Relaxed structures from a DFT study of these cases:
- the reaction OH* + BuSH → SBu* + H2O (BuSH = butanethiol) on methylated amorphous SiO2 (a model of SiOCH), with 2.8 Si-CH3 and 1.4 OH per nm²
- the reaction BuSH → SBu* + H* (by S-H scission, opening one of the surface's Si-O bonds; BuSH = butanethiol) on methylated amorphous SiO2 (a model of SiOCH), with 2.8 Si-CH3 and 1.4 OH per nm²
- butanethiol adsorbed on methylated amorphous SiO2 (a model of SiOCH), with 2.8 Si-CH3 and 1.4 OH per nm²

They can include metastable forms and reference structures, such as a clean host or a free molecule. Learned potentials proposed many of the starting structures, and made any amorphous part.

A slab (C8H30O56SSi29), relaxed in r2SCAN+rVV10 with the first 34 atoms held:
124
Lattice="12.0481 0 0 -0.1842 12.0409 0 0 0 32.5" pbc="T T F"
H 6.495 8.504 6
H 1.397 2.37 6.221
H 5.891 4.253 6.189
H 11.44 11.547 6.236
O 0.269 11.59 6.618
O 0.771 2.226 6.933
O 8.161 3.645 7.092
H 10.634 4.226 7.212
Si 6.606 3.958 7.436
Si 6.571 8.685 7.449
Si 0.771 0.764 7.654
O 7.192 10.182 7.744
H 2.94 4.14 7.884
Si 9.444 3.98 8.027
O 5.941 2.668 8.148
O 7.549 7.546 8.092
O 5.076 8.57 8.086
O 2.237 0.405 8.21
O 6.488 5.182 8.481
O 9.145 0.083 8.704
O 11.695 0.874 8.784
O 9.067 5.368 8.81
O 3.884 10.753 8.875
O 9.703 2.679 8.951
Si 7.654 6.183 8.968
Si 7.948 10.878 9
Si 3.326 0.06 9.346
Si 10.2 1.178 9.301
Si 4.285 9.267 9.312
O 8.806 9.659 9.647
O 2.968 8.441 9.835
O 6.863 11.426 10.101
O 5.329 9.28 10.562
O 2.308 11.819 10.685
Si 2.924 4.253 9.313
O 4.447 1.18 9.645
Si 5.307 2.544 9.639
O 2.747 5.83 9.596
O 1.735 3.337 9.928
O 4.321 3.777 9.963
O 7.315 6.454 10.52
Si 2.98 7.018 10.63
O 6.469 2.658 10.748
O 10.31 1.154 10.924
Si 9.161 9.508 11.251
O 11.702 3.317 11.441
O 4.393 6.992 11.414
Si 1.27 3.163 11.472
O 8.936 3.268 11.64
O 9.035 7.971 11.69
O 10.585 10.056 11.749
Si 7.06 11.535 11.71
Si 10.366 2.504 11.843
O 1.839 6.845 11.791
Si 5.064 8.398 11.919
Si 7.518 2.514 11.955
Si 7.716 7.073 11.95
Si 1.937 0.218 12.118
O 7.864 0.936 12.08
O 1.883 1.835 12.149
O 8.073 10.353 12.086
O 1.955 4.333 12.328
H 1.175 8.147 12.302
O 0.231 11.852 12.392
O 6.492 7.987 12.547
O 5.794 11.346 12.698
O 0.773 8.896 12.776
O 3.998 9.149 12.884
Si 1.819 5.757 13.044
O 8.071 5.946 13.029
Si 11.104 10.947 12.999
O 2.736 11.574 13.192
O 10.518 2.301 13.449
O 6.957 2.976 13.397
O 9.877 11.833 13.578
O 0.403 5.789 13.809
Si 3.353 10.253 13.912
H 9.681 3.849 14.26
S 3.459 6.161 14.3
Si 0.738 9.124 14.368
O 11.639 10.279 14.399
Si 5.894 11.42 14.359
Si 10.029 1.13 14.479
Si 8.739 5.888 14.515
O 10.11 6.78 14.491
H 7.137 9.405 14.714
O 6.048 0.934 14.791
Si 7.087 2.187 14.837
H 3.716 3.242 14.811
H 1.983 3.478 14.8
H 8.265 10.753 14.763
O 9.134 4.352 14.878
O 2.2 9.617 14.851
O 4.52 10.749 14.897
O 8.564 1.506 15.009
Si 11.612 6.49 15.032
C 7.272 10.432 15.059
O 0.293 7.913 15.329
C 2.879 3.609 15.416
H 6.559 6.198 15.602
O 11.039 1.039 15.74
H 1.74 1.119 15.689
C 3.082 5.079 15.737
H 11.56 0.233 15.805
H 3.484 0.913 15.844
C 7.58 6.534 15.788
H 7.582 7.624 15.774
H 5.824 3.926 15.985
H 7.198 10.443 16.149
C 6.607 3.223 16.272
H 11.592 4.395 16.333
H 2.226 5.496 16.266
C 2.593 1.285 16.352
H 3.951 5.216 16.386
C 11.599 5.461 16.562
C 2.732 2.766 16.679
H 7.45 3.782 16.667
H 7.87 6.216 16.791
H 6.208 2.577 17.056
H 10.697 5.673 17.141
H 1.86 3.111 17.245
H 0.405 5.677 17.204
H 2.444 0.687 17.252
H 3.604 2.924 17.324

A slab (C4H20O56Si29), relaxed in r2SCAN+rVV10 with the first 34 atoms held:
109
Lattice="12.0481 0 0 -0.1842 12.0409 0 0 0 32.5" pbc="T T F"
H 6.495 8.504 6
H 1.397 2.37 6.221
H 5.891 4.253 6.189
H 11.44 11.547 6.236
O 0.269 11.59 6.618
O 0.771 2.226 6.933
O 8.161 3.645 7.092
H 10.634 4.226 7.212
Si 6.606 3.958 7.436
Si 6.571 8.685 7.449
Si 0.771 0.764 7.654
O 7.192 10.182 7.744
H 2.94 4.14 7.884
Si 9.444 3.98 8.027
O 5.941 2.668 8.148
O 7.549 7.546 8.092
O 5.076 8.57 8.086
O 2.237 0.405 8.21
O 6.488 5.182 8.481
O 9.145 0.083 8.704
O 11.695 0.874 8.784
O 9.067 5.368 8.81
O 3.884 10.753 8.875
O 9.703 2.679 8.951
Si 7.654 6.183 8.968
Si 7.948 10.878 9
Si 3.326 0.06 9.346
Si 10.2 1.178 9.301
Si 4.285 9.267 9.312
O 8.806 9.659 9.647
O 2.968 8.441 9.835
O 6.863 11.426 10.101
O 5.329 9.28 10.562
O 2.308 11.819 10.685
Si 3.014 4.297 9.331
O 3.009 5.892 9.471
O 4.473 1.164 9.663
Si 5.367 2.515 9.67
O 4.383 3.745 9.99
O 1.801 3.596 10.151
O 7.306 6.465 10.516
Si 2.849 7.024 10.582
O 6.538 2.629 10.809
O 10.325 1.085 10.903
Si 9.202 9.481 11.212
O 1.408 6.794 11.294
O 11.728 3.255 11.549
O 10.682 10.027 11.473
O 4.136 7.033 11.583
Si 1.299 3.315 11.668
O 9.018 7.969 11.721
Si 7.092 11.467 11.715
Si 10.469 2.326 11.933
O 9.044 3.151 11.877
Si 4.968 8.402 11.918
Si 7.578 2.413 12.038
Si 7.673 7.092 11.953
Si 2.008 0.296 12.131
O 7.931 0.847 12.063
O 8.181 10.355 12.097
O 1.969 1.929 12.216
O 0.318 11.832 12.333
O 6.408 7.968 12.517
O 1.689 4.575 12.643
O 5.863 11.262 12.743
Si 1.16 6.121 12.756
Si 11.44 10.599 12.776
O 3.971 9.25 12.865
O 7.998 5.964 13.035
O 0.284 9.349 13.273
O 2.736 11.621 13.265
O 10.766 1.8 13.419
O 11.7 6.127 13.36
O 7.069 2.761 13.538
H 9.213 3.892 13.737
O 1.935 7.169 13.746
O 10.42 11.228 13.889
Si 3.354 10.281 13.957
Si 1.136 8.477 14.344
Si 5.964 11.247 14.41
Si 10.312 0.685 14.503
O 9.172 4.281 14.621
Si 8.501 5.772 14.575
H 7.056 9.114 14.715
H 8.276 10.38 14.719
O 8.772 1.014 14.829
O 6.222 0.729 14.925
Si 7.374 1.867 14.909
Si 11.299 6.484 14.938
O 2.257 9.508 14.881
O 4.53 10.712 14.949
O 9.708 6.812 14.951
C 7.272 10.13 15.051
H 6.233 5.459 15.439
O 0.056 7.862 15.378
C 7.103 6.048 15.733
H 6.818 7.102 15.71
H 11.43 4.173 15.778
O 11.134 0.862 15.885
H 11.944 0.365 16.006
H 0.878 5.079 16.077
C 11.835 5.14 16.072
H 7.247 10.144 16.143
C 7.237 2.769 16.498
H 6.319 3.354 16.549
H 8.088 3.414 16.695
H 7.362 5.799 16.762
H 11.516 5.353 17.095
H 7.186 2.009 17.282

A slab (C8H28O55SSi29), relaxed in r2SCAN+rVV10 with the first 34 atoms held:
121
Lattice="12.0481 0 0 -0.1842 12.0409 0 0 0 32.5" pbc="T T F"
H 6.495 8.504 6
H 1.397 2.37 6.221
H 5.891 4.253 6.189
H 11.44 11.547 6.236
O 0.269 11.59 6.618
O 0.771 2.226 6.933
O 8.161 3.645 7.092
H 10.634 4.226 7.212
Si 6.606 3.958 7.436
Si 6.571 8.685 7.449
Si 0.771 0.764 7.654
O 7.192 10.182 7.744
H 2.94 4.14 7.884
Si 9.444 3.98 8.027
O 5.941 2.668 8.148
O 7.549 7.546 8.092
O 5.076 8.57 8.086
O 2.237 0.405 8.21
O 6.488 5.182 8.481
O 9.145 0.083 8.704
O 11.695 0.874 8.784
O 9.067 5.368 8.81
O 3.884 10.753 8.875
O 9.703 2.679 8.951
Si 7.654 6.183 8.968
Si 7.948 10.878 9
Si 3.326 0.06 9.346
Si 10.2 1.178 9.301
Si 4.285 9.267 9.312
O 8.806 9.659 9.647
O 2.968 8.441 9.835
O 6.863 11.426 10.101
O 5.329 9.28 10.562
O 2.308 11.819 10.685
Si 3.012 4.296 9.331
O 3.006 5.891 9.468
O 4.473 1.164 9.663
Si 5.366 2.516 9.669
O 4.381 3.745 9.99
O 1.801 3.592 10.153
O 7.309 6.464 10.516
Si 2.848 7.023 10.58
O 6.539 2.633 10.802
O 10.322 1.084 10.904
Si 9.2 9.485 11.215
O 1.406 6.791 11.289
O 10.675 10.037 11.488
O 11.729 3.249 11.552
O 4.137 7.029 11.579
Si 1.3 3.312 11.67
O 9.02 7.971 11.72
Si 7.088 11.469 11.715
Si 10.466 2.323 11.936
O 9.042 3.151 11.879
Si 4.972 8.397 11.916
Si 7.574 2.417 12.034
Si 7.678 7.091 11.953
Si 2.007 0.292 12.132
O 7.924 0.851 12.062
O 8.172 10.355 12.098
O 1.971 1.927 12.223
O 0.316 11.834 12.335
O 6.411 7.963 12.517
O 1.687 4.573 12.643
O 5.857 11.27 12.744
Si 1.155 6.12 12.752
Si 11.43 10.613 12.793
O 3.981 9.244 12.866
O 8.006 5.963 13.034
O 0.267 9.362 13.3
O 2.74 11.612 13.257
O 10.758 1.803 13.425
O 11.696 6.125 13.357
O 7.047 2.773 13.527
H 9.218 3.889 13.747
O 1.929 7.171 13.737
O 10.409 11.254 13.898
Si 3.357 10.273 13.952
Si 1.131 8.474 14.348
Si 5.954 11.262 14.411
Si 10.285 0.706 14.527
O 9.153 4.272 14.632
Si 8.499 5.77 14.578
H 7.047 9.138 14.735
H 8.27 10.4 14.722
O 8.729 1.017 14.815
O 6.183 0.75 14.92
Si 7.34 1.884 14.901
Si 11.302 6.473 14.941
O 2.267 9.493 14.874
H 1.193 1.202 14.958
O 9.712 6.802 14.958
O 4.524 10.714 14.951
C 7.266 10.156 15.06
H 6.222 5.484 15.429
O 0.062 7.847 15.386
H 0.769 11.558 15.461
C 7.097 6.061 15.727
H 6.826 7.119 15.702
C 0.943 0.554 15.799
H 11.434 4.152 15.751
H 0.882 5.055 16.062
C 11.838 5.116 16.056
H 7.246 10.18 16.152
S 11.281 0.961 16.351
H 2.923 0.464 16.536
C 7.215 2.783 16.493
H 6.308 3.386 16.547
H 8.078 3.411 16.693
H 7.35 5.81 16.758
C 1.943 0.759 16.928
H 11.518 5.31 17.082
H 2.002 1.826 17.162
H 7.15 2.021 17.273
H 0.526 10.243 17.345
H 2.276 10.12 17.521
C 1.368 10.508 17.988
C 1.461 12.013 18.202
H 0.714 0.337 18.644
H 2.433 0.192 18.928
H 1.225 9.989 18.936

A slab (C8H28O55SSi29), relaxed in r2SCAN+rVV10 with the first 34 atoms held:
121
Lattice="12.0481 0 0 -0.1842 12.0409 0 0 0 32.5" pbc="T T F"
H 6.495 8.504 6
H 1.397 2.37 6.221
H 5.891 4.253 6.189
H 11.44 11.547 6.236
O 0.269 11.59 6.618
O 0.771 2.226 6.933
O 8.161 3.645 7.092
H 10.634 4.226 7.212
Si 6.606 3.958 7.436
Si 6.571 8.685 7.449
Si 0.771 0.764 7.654
O 7.192 10.182 7.744
H 2.94 4.14 7.884
Si 9.444 3.98 8.027
O 5.941 2.668 8.148
O 7.549 7.546 8.092
O 5.076 8.57 8.086
O 2.237 0.405 8.21
O 6.488 5.182 8.481
O 9.145 0.083 8.704
O 11.695 0.874 8.784
O 9.067 5.368 8.81
O 3.884 10.753 8.875
O 9.703 2.679 8.951
Si 7.654 6.183 8.968
Si 7.948 10.878 9
Si 3.326 0.06 9.346
Si 10.2 1.178 9.301
Si 4.285 9.267 9.312
O 8.806 9.659 9.647
O 2.968 8.441 9.835
O 6.863 11.426 10.101
O 5.329 9.28 10.562
O 2.308 11.819 10.685
Si 3.013 4.297 9.331
O 3.011 5.892 9.467
O 4.473 1.164 9.662
Si 5.366 2.515 9.669
O 4.381 3.744 9.99
O 1.799 3.597 10.152
O 7.309 6.464 10.517
Si 2.849 7.023 10.579
O 6.538 2.631 10.805
O 10.323 1.086 10.904
Si 9.2 9.485 11.215
O 1.407 6.789 11.289
O 10.674 10.04 11.487
O 11.729 3.251 11.553
O 4.136 7.031 11.581
Si 1.3 3.315 11.669
O 9.021 7.971 11.72
Si 7.088 11.469 11.715
Si 10.465 2.326 11.934
O 9.041 3.154 11.875
Si 4.971 8.398 11.917
Si 7.575 2.415 12.035
Si 7.678 7.091 11.953
Si 2.008 0.293 12.131
O 7.929 0.85 12.061
O 8.171 10.353 12.099
O 1.973 1.929 12.219
O 0.316 11.838 12.333
O 6.411 7.964 12.517
O 1.688 4.574 12.646
O 5.858 11.274 12.745
Si 1.156 6.121 12.753
Si 11.431 10.616 12.792
O 3.98 9.245 12.869
O 8.005 5.964 13.036
O 0.269 9.363 13.292
O 2.742 11.615 13.256
O 10.751 1.806 13.424
O 11.697 6.124 13.358
O 7.056 2.767 13.532
H 9.213 3.889 13.745
O 1.929 7.175 13.737
O 10.411 11.255 13.898
Si 3.355 10.276 13.954
Si 1.129 8.478 14.347
Si 5.954 11.261 14.412
Si 10.29 0.707 14.528
O 9.157 4.273 14.63
Si 8.501 5.77 14.579
H 7.037 9.132 14.733
H 8.267 10.388 14.72
O 8.732 1.001 14.826
H 1.062 1.384 14.76
O 6.185 0.747 14.926
Si 7.346 1.877 14.906
Si 11.303 6.474 14.941
O 2.262 9.499 14.876
O 9.713 6.801 14.961
O 4.523 10.716 14.952
C 7.263 10.149 15.059
H 6.219 5.496 15.43
O 0.061 7.851 15.384
H 0.978 11.795 15.46
C 0.989 0.808 15.684
C 7.102 6.061 15.732
H 6.843 7.122 15.719
H 11.429 4.16 15.782
H 0.893 5.055 16.039
C 11.85 5.125 16.062
H 2.995 1.203 16.23
H 7.244 10.171 16.151
S 11.319 0.989 16.333
C 7.222 2.78 16.495
H 6.328 3.403 16.536
C 2.006 1.324 16.691
H 8.096 3.392 16.7
H 1.849 2.398 16.833
H 7.355 5.796 16.759
H 11.561 5.341 17.093
H 7.132 2.024 17.278
H 1.234 10.647 17.423
H 2.972 10.942 17.398
C 2.049 11.155 17.943
C 1.989 0.615 18.042
H 1.03 0.801 18.538
H 2.754 1.073 18.675
H 2.13 10.708 18.934

A slab (C8H30O56SSi29), relaxed in r2SCAN+rVV10 with the first 34 atoms held:
124
Lattice="12.0481 0 0 -0.1842 12.0409 0 0 0 32.5" pbc="T T F"
H 6.495 8.504 6
H 1.397 2.37 6.221
H 5.891 4.253 6.189
H 11.44 11.547 6.236
O 0.269 11.59 6.618
O 0.771 2.226 6.933
O 8.161 3.645 7.092
H 10.634 4.226 7.212
Si 6.606 3.958 7.436
Si 6.571 8.685 7.449
Si 0.771 0.764 7.654
O 7.192 10.182 7.744
H 2.94 4.14 7.884
Si 9.444 3.98 8.027
O 5.941 2.668 8.148
O 7.549 7.546 8.092
O 5.076 8.57 8.086
O 2.237 0.405 8.21
O 6.488 5.182 8.481
O 9.145 0.083 8.704
O 11.695 0.874 8.784
O 9.067 5.368 8.81
O 3.884 10.753 8.875
O 9.703 2.679 8.951
Si 7.654 6.183 8.968
Si 7.948 10.878 9
Si 3.326 0.06 9.346
Si 10.2 1.178 9.301
Si 4.285 9.267 9.312
O 8.806 9.659 9.647
O 2.968 8.441 9.835
O 6.863 11.426 10.101
O 5.329 9.28 10.562
O 2.308 11.819 10.685
Si 3.01 4.294 9.329
O 3.003 5.889 9.468
O 4.473 1.163 9.663
Si 5.365 2.516 9.669
O 4.378 3.744 9.99
O 1.795 3.587 10.142
O 7.31 6.461 10.518
Si 2.847 7.022 10.577
O 6.535 2.636 10.807
O 10.322 1.084 10.904
Si 9.199 9.486 11.215
O 1.403 6.799 11.283
O 11.723 3.25 11.544
O 10.675 10.035 11.492
O 4.135 7.027 11.577
Si 1.293 3.309 11.659
O 9.02 7.971 11.719
Si 7.089 11.471 11.715
Si 10.463 2.323 11.937
O 9.04 3.153 11.878
Si 4.973 8.393 11.913
Si 7.574 2.416 12.036
Si 7.681 7.089 11.953
Si 2.003 0.293 12.131
O 7.928 0.852 12.051
O 8.169 10.353 12.099
O 1.968 1.928 12.215
O 0.314 11.832 12.337
O 6.411 7.958 12.516
O 1.683 4.575 12.625
Si 1.155 6.121 12.742
O 5.86 11.279 12.749
Si 11.434 10.606 12.797
O 3.984 9.242 12.865
O 8.014 5.966 13.039
O 0.283 9.354 13.287
O 2.736 11.61 13.256
O 10.76 1.806 13.423
O 11.699 6.128 13.351
O 7.053 2.761 13.533
H 9.217 3.884 13.738
O 1.937 7.163 13.733
Si 3.36 10.274 13.945
O 10.42 11.233 13.913
Si 1.138 8.467 14.34
Si 5.958 11.261 14.415
Si 10.312 0.697 14.52
H 4.253 2.697 14.639
O 9.169 4.269 14.624
Si 8.511 5.766 14.58
H 2.735 3.584 14.707
H 7.051 9.129 14.696
H 8.268 10.397 14.74
O 8.748 0.999 14.789
O 6.201 0.742 14.941
Si 7.37 1.869 14.903
Si 11.314 6.467 14.938
O 2.275 9.486 14.875
O 4.522 10.72 14.95
O 9.725 6.793 14.97
C 7.261 10.138 15.054
C 3.645 3.355 15.264
H 4.189 4.293 15.401
H 6.232 5.49 15.423
O 0.073 7.844 15.384
H 11.488 4.138 15.726
C 7.111 6.058 15.731
H 6.849 7.118 15.714
H 3.11 0.705 15.811
H 1.605 1.621 15.838
O 11.126 0.93 15.881
H 0.919 5.067 16.042
C 11.874 5.106 16.043
H 7.221 10.131 16.146
H 11.721 0.255 16.266
C 2.517 1.407 16.405
C 7.265 2.777 16.493
H 6.398 3.436 16.524
C 3.314 2.694 16.595
H 8.162 3.353 16.704
H 7.358 5.793 16.76
H 1.765 10.624 16.768
H 4.235 2.471 17.145
H 11.554 5.286 17.072
H 2.739 3.386 17.221
H 7.139 2.025 17.276
S 0.951 11.3 17.598
C 2.154 0.768 17.734
H 3.047 0.524 18.312
H 1.547 1.446 18.338

A slab (C4H20O56Si29), relaxed in r2SCAN+rVV10 with the first 34 atoms held:
109
Lattice="12.0481 0 0 -0.1842 12.0409 0 0 0 32.5" pbc="T T F"
H 6.495 8.504 6
H 1.397 2.37 6.221
H 5.891 4.253 6.189
H 11.44 11.547 6.236
O 0.269 11.59 6.618
O 0.771 2.226 6.933
O 8.161 3.645 7.092
H 10.634 4.226 7.212
Si 6.606 3.958 7.436
Si 6.571 8.685 7.449
Si 0.771 0.764 7.654
O 7.192 10.182 7.744
H 2.94 4.14 7.884
Si 9.444 3.98 8.027
O 5.941 2.668 8.148
O 7.549 7.546 8.092
O 5.076 8.57 8.086
O 2.237 0.405 8.21
O 6.488 5.182 8.481
O 9.145 0.083 8.704
O 11.695 0.874 8.784
O 9.067 5.368 8.81
O 3.884 10.753 8.875
O 9.703 2.679 8.951
Si 7.654 6.183 8.968
Si 7.948 10.878 9
Si 3.326 0.06 9.346
Si 10.2 1.178 9.301
Si 4.285 9.267 9.312
O 8.806 9.659 9.647
O 2.968 8.441 9.835
O 6.863 11.426 10.101
O 5.329 9.28 10.562
O 2.308 11.819 10.685
Si 3.014 4.297 9.331
O 3.009 5.892 9.47
O 4.473 1.164 9.663
Si 5.367 2.515 9.67
O 4.383 3.745 9.99
O 1.801 3.595 10.151
O 7.306 6.465 10.516
Si 2.849 7.024 10.582
O 6.538 2.628 10.809
O 10.325 1.085 10.903
Si 9.202 9.481 11.212
O 1.408 6.794 11.294
O 11.728 3.256 11.548
O 10.681 10.029 11.473
O 4.136 7.032 11.583
Si 1.3 3.315 11.669
O 9.018 7.969 11.72
Si 7.092 11.466 11.715
Si 10.469 2.326 11.933
O 9.043 3.151 11.877
Si 4.968 8.402 11.919
Si 7.578 2.412 12.039
Si 7.673 7.092 11.952
Si 2.008 0.295 12.131
O 7.931 0.846 12.063
O 8.18 10.355 12.097
O 1.968 1.929 12.218
O 0.318 11.831 12.334
O 6.408 7.968 12.517
O 1.69 4.575 12.643
O 5.863 11.262 12.743
Si 1.16 6.121 12.757
Si 11.439 10.599 12.777
O 3.971 9.249 12.866
O 7.999 5.964 13.035
O 0.281 9.348 13.275
O 2.736 11.621 13.264
O 10.766 1.801 13.419
O 11.701 6.126 13.36
O 7.069 2.761 13.538
H 9.214 3.892 13.737
O 1.936 7.171 13.745
O 10.42 11.23 13.891
Si 3.353 10.281 13.957
Si 1.135 8.477 14.345
Si 5.964 11.247 14.41
Si 10.311 0.687 14.504
O 9.17 4.279 14.621
Si 8.501 5.771 14.575
H 7.054 9.114 14.715
H 8.275 10.378 14.72
O 8.771 1.013 14.83
O 6.221 0.729 14.925
Si 7.374 1.867 14.909
Si 11.3 6.481 14.94
O 2.256 9.509 14.88
O 4.529 10.713 14.949
O 9.709 6.81 14.952
C 7.271 10.129 15.051
H 6.235 5.455 15.44
O 0.058 7.859 15.38
C 7.103 6.047 15.731
H 6.815 7.1 15.703
H 11.427 4.17 15.779
O 11.129 0.865 15.888
H 11.965 0.409 15.994
H 0.876 5.073 16.079
C 11.833 5.136 16.073
H 7.244 10.142 16.144
C 7.236 2.769 16.498
H 6.318 3.353 16.549
H 8.086 3.414 16.695
H 7.363 5.804 16.761
H 11.514 5.35 17.096
H 7.186 2.009 17.282
